Relaxed surfaces of Li2Pt2In (R-3m)

Miller indices refer to the conventional cell with roughly a = 4.4 Å, c = 13.6 Å. A slab's termination, or an adsorbate's site, needn't be the most stable one. Unless it was free, the lattice is the bulk crystal's, which may come from another functional.

A (0001) slab (2 In, 4 Li and 4 Pt atoms), relaxed in r2SCAN+rVV10:
10
Lattice="4.3396 0 0 -2.1698 3.7582 0 0 0 22.7128" pbc="T T F"
Li 0 0 7.215
Pt 2.17 1.253 8.332
In 0 2.505 8.88
Pt 0 0 10.014
Li 2.17 1.253 10.949
Li 0 2.505 11.764
Pt 0 0 12.699
In 2.17 1.253 13.833
Pt 0 2.505 14.38
Li 0 0 15.497

A (0001) slab with O added as an adsorbate (6 In, 12 Li, 1 O and 12 Pt atoms), relaxed in r2SCAN+rVV10 with the first 18 atoms held:
31
Lattice="0 7.5164 0 -6.5094 3.7582 0 0 0 22.7128" pbc="T T F"
Li 0 0 5.965
Li -2.17 3.758 5.965
Li -4.34 7.516 5.965
Pt -2.17 1.253 7.082
Pt -4.34 5.011 7.082
Pt 0 5.011 7.082
In -4.34 2.505 7.63
In 0 2.505 7.63
In -2.17 6.264 7.63
Pt 0 0 8.764
Pt -2.17 3.758 8.764
Pt -4.34 7.516 8.764
Li -2.17 1.253 9.699
Li -4.34 5.011 9.699
Li 0 5.011 9.699
Li -4.34 2.505 10.514
Li 0 2.505 10.514
Li -2.17 6.264 10.514
Pt -4.351 7.452 11.435
Pt -0.062 7.538 11.435
Pt -2.26 3.706 11.523
In -4.424 4.971 12.597
In -2.246 8.716 12.597
In -6.29 8.896 12.618
Pt -0.067 2.561 12.976
Pt -2.155 6.177 12.976
Pt -4.015 2.693 13.677
Li -1.878 3.927 14.37
Li -0.013 7.131 14.546
Li -4.68 7.697 14.546
O -5.517 9.342 14.749

A (0001) slab with O added as an adsorbate (6 In, 12 Li, 1 O and 12 Pt atoms), relaxed in r2SCAN+rVV10 with the first 18 atoms held:
31
Lattice="0 7.5164 0 -6.5094 3.7582 0 0 0 22.7128" pbc="T T F"
Li 0 0 5.965
Li -2.17 3.758 5.965
Li -4.34 7.516 5.965
Pt -2.17 1.253 7.082
Pt -4.34 5.011 7.082
Pt 0 5.011 7.082
In -4.34 2.505 7.63
In 0 2.505 7.63
In -2.17 6.264 7.63
Pt 0 0 8.764
Pt -2.17 3.758 8.764
Pt -4.34 7.516 8.764
Li -2.17 1.253 9.699
Li -4.34 5.011 9.699
Li 0 5.011 9.699
Li -4.34 2.505 10.514
Li 0 2.505 10.514
Li -2.17 6.264 10.514
Pt -2.109 3.776 11.456
Pt -0.061 7.534 11.456
Pt -4.34 7.658 11.518
In -4.34 4.952 12.361
In -2.156 1.316 12.662
In -0.014 5.074 12.662
Pt -6.456 6.304 13.052
Pt -2.223 6.304 13.052
Pt -4.34 9.965 13.326
Li -6.188 3.929 14.424
Li -2.491 3.929 14.424
O -4.34 4.145 14.67
Li -4.34 5.993 14.833

A (0001) slab with O added as an adsorbate (6 In, 12 Li, 1 O and 12 Pt atoms), relaxed in r2SCAN+rVV10 with the first 18 atoms held:
31
Lattice="0 7.5164 0 -6.5094 3.7582 0 0 0 22.7128" pbc="T T F"
Li 0 0 5.965
Li -2.17 3.758 5.965
Li -4.34 7.516 5.965
Pt -2.17 1.253 7.082
Pt -4.34 5.011 7.082
Pt 0 5.011 7.082
In -4.34 2.505 7.63
In 0 2.505 7.63
In -2.17 6.264 7.63
Pt 0 0 8.764
Pt -2.17 3.758 8.764
Pt -4.34 7.516 8.764
Li -2.17 1.253 9.699
Li -4.34 5.011 9.699
Li 0 5.011 9.699
Li -4.34 2.505 10.514
Li 0 2.505 10.514
Li -2.17 6.264 10.514
Pt -0.105 0.073 11.45
Pt -2.054 3.812 11.45
Pt -4.351 7.389 11.45
In -4.326 4.744 12.636
In -6.285 8.914 12.636
In -2.408 8.891 12.636
Pt -2.17 6.264 12.929
Pt 0 2.505 13.036
Pt -4.34 2.505 14.048
Li -1.664 3.18 14.976
Li -6.262 4.485 14.976
Li -5.093 7.367 14.976
O 0 2.505 15.206

A (0001) slab with CO added as an adsorbate (1 C, 6 In, 12 Li, 1 O and 12 Pt atoms), relaxed in r2SCAN+rVV10 with the first 18 atoms held:
32
Lattice="0 7.5164 0 -6.5094 3.7582 0 0 0 22.7128" pbc="T T F"
Li 0 0 5.965
Li -2.17 3.758 5.965
Li -4.34 7.516 5.965
Pt -2.17 1.253 7.082
Pt -4.34 5.011 7.082
Pt 0 5.011 7.082
In -4.34 2.505 7.63
In 0 2.505 7.63
In -2.17 6.264 7.63
Pt 0 0 8.764
Pt -2.17 3.758 8.764
Pt -4.34 7.516 8.764
Li -2.17 1.253 9.699
Li -4.34 5.011 9.699
Li 0 5.011 9.699
Li -4.34 2.505 10.514
Li 0 2.505 10.514
Li -2.17 6.264 10.514
Pt -0.064 0.037 11.474
Pt -2.099 3.799 11.47
Pt -4.339 7.436 11.471
In -2.342 1.353 12.616
In -4.338 4.82 12.619
In -6.343 8.864 12.62
Pt -0.003 2.503 13.004
Pt -2.169 6.269 13.004
Pt -4.346 2.51 14.007
Li -0.206 0.118 14.301
Li -1.978 3.876 14.297
Li -4.345 7.292 14.297
C -4.33 2.507 15.849
O -4.324 2.508 17.008

A (0001) slab (6 In, 12 Li and 12 Pt atoms), relaxed in r2SCAN+rVV10 with the first 18 atoms held:
30
Lattice="0 7.5164 0 -6.5094 3.7582 0 0 0 22.7128" pbc="T T F"
Li 0 0 5.965
Li -2.17 3.758 5.965
Li -4.34 7.516 5.965
Pt -2.17 1.253 7.082
Pt -4.34 5.011 7.082
Pt 0 5.011 7.082
In -4.34 2.505 7.63
In 0 2.505 7.63
In -2.17 6.264 7.63
Pt 0 0 8.764
Pt -2.17 3.758 8.764
Pt -4.34 7.516 8.764
Li -2.17 1.253 9.699
Li -4.34 5.011 9.699
Li 0 5.011 9.699
Li -4.34 2.505 10.514
Li 0 2.505 10.514
Li -2.17 6.264 10.514
Pt -0.097 0.057 11.46
Pt -2.071 3.815 11.46
Pt -4.339 7.405 11.461
In -2.435 1.407 12.714
In -4.339 4.705 12.714
In -6.244 8.923 12.715
Pt 0 2.506 12.953
Pt -2.17 6.264 12.953
Pt -4.339 2.506 14.221
Li -0.212 0.122 14.296
Li -1.957 3.881 14.296
Li -4.34 7.272 14.296
